Relaxed point defects in MoC (P-6m2)

Each is one defect in a periodic cell, named by the atoms that it adds and removes. Nearby atoms may have rearranged, and its site needn't be the most stable one. Unless it was free, the lattice is the bulk crystal's, which may come from another functional.

One interstitial H atom (C16HMo16), relaxed in r2SCAN with the lattice free:
33
Lattice="-4.3866 2.5326 -5.6395 4.3866 -2.5326 -5.6394 1.4699 -7.5843 0" pbc="T T T"
C 1.448 -5.911 -9.854
C 0.002 -3.395 -9.862
Mo 0.006 -5.078 -8.452
Mo 2.933 -5.084 -8.457
Mo -1.454 -2.551 -8.452
Mo 1.467 -2.554 -8.454
Mo 0.004 -0.026 -8.457
C 0.025 -3.38 -7.052
C -2.925 1.641 -7.052
C 1.477 -5.928 -7.048
C 2.926 -3.4 -7.047
C -1.458 -0.862 -7.047
C 1.462 -0.865 -7.047
Mo 4.388 -7.608 -5.635
Mo 0.053 -5.106 -5.635
Mo 2.934 -5.086 -5.635
H -1.452 -4.237 -5.635
Mo 1.469 -2.551 -5.635
Mo 4.345 -2.582 -5.635
Mo -1.457 -2.5 -5.635
Mo -2.921 -0.025 -5.635
Mo 0.006 -0.026 -5.635
C 1.477 -5.928 -4.221
C 0.025 -3.38 -4.218
C 2.926 -3.4 -4.222
C -1.458 -0.862 -4.222
C 1.462 -0.865 -4.222
C -2.925 1.641 -4.218
Mo 0.006 -5.078 -2.818
Mo 1.467 -2.554 -2.815
Mo 0.004 -0.026 -2.812
C 1.448 -5.911 -1.415
C 0.002 -3.395 -1.408
